Relaxed point defects in WMo2Te6 (Cmcm)

Each is one defect in a periodic cell, named by the atoms that it adds and removes. Nearby atoms may have rearranged, and its site needn't be the most stable one. Unless it was free, the lattice is the bulk crystal's, which may come from another functional.

One Mo vacancy (Mo15Te48W8, net moment 2 μB), relaxed in r2SCAN+rVV10:
71
Lattice="0 -12.2708 0 -10.627 6.1354 0 -21.2541 12.2708 -14.1809" pbc="T T T"
Te -24.75 4.072 -12.458
Te -22.96 7.123 -12.491
Te -19.465 7.21 -12.485
Te -21.298 10.208 -12.465
Te -23.094 13.255 -12.486
Te -26.586 13.35 -12.486
Te -28.333 4.119 -12.412
Te -21.241 4.068 -12.402
Te -24.819 10.218 -12.4
Te -19.512 1.046 -12.294
Te -26.543 7.179 -12.297
Te -28.332 10.14 -12.225
W -21.431 1.987 -10.636
W -26.482 5.035 -10.636
Mo -23.02 5.128 -10.636
Mo -19.525 5.271 -10.636
Mo -24.605 8.134 -10.636
W -21.244 8.169 -10.636
Mo -17.71 8.18 -10.636
Mo -19.571 11.153 -10.636
Mo -23.026 11.259 -10.636
W -26.536 11.408 -10.636
Mo -24.809 14.3 -10.636
Te -19.512 1.046 -8.977
Te -15.916 1.044 -8.975
Te -17.705 4.005 -9.046
Te -17.706 -2.016 -8.859
Te -21.241 4.068 -8.87
Te -14.192 4.083 -8.871
Te -14.123 -2.063 -8.814
Te -22.96 7.123 -8.78
Te -19.465 7.21 -8.787
Te -15.959 7.215 -8.785
Te -21.298 10.208 -8.806
Te -23.094 13.255 -8.785
Te -8.854 -7.149 -5.346
Te -14.169 -4.088 -5.335
Te -10.625 -4.093 -5.347
Te -15.94 -1.016 -5.347
Te -12.396 -1.023 -5.335
Te -8.85 -1.025 -5.345
Te -17.713 2.046 -5.341
Te -14.172 2.045 -5.345
Te -10.626 2.046 -5.336
Te -15.946 5.109 -5.346
Te -12.402 5.112 -5.335
Te -17.713 8.187 -5.334
Mo -7.084 -8.168 -3.545
Mo -12.395 -5.109 -3.545
Mo -8.858 -5.111 -3.545
W -5.313 -5.112 -3.545
Mo -14.175 -2.04 -3.545
W -10.62 -2.05 -3.545
Mo -7.085 -2.046 -3.545
Mo -12.402 1.027 -3.545
Mo -8.856 1.018 -3.545
W -5.314 1.018 -3.545
Mo -14.177 4.088 -3.545
W -10.621 4.095 -3.545
Te -3.542 -10.223 -1.755
Te -12.396 -1.023 -1.756
Te -10.626 2.046 -1.754
Te -7.086 2.052 -1.757
Te -12.402 5.112 -1.755
Te -5.313 -7.152 -1.743
Te -8.854 -7.149 -1.745
Te -10.625 -4.093 -1.744
Te -7.086 -4.09 -1.749
Te -3.545 -4.09 -1.745
Te -8.85 -1.025 -1.745
Te -5.319 -1.026 -1.744
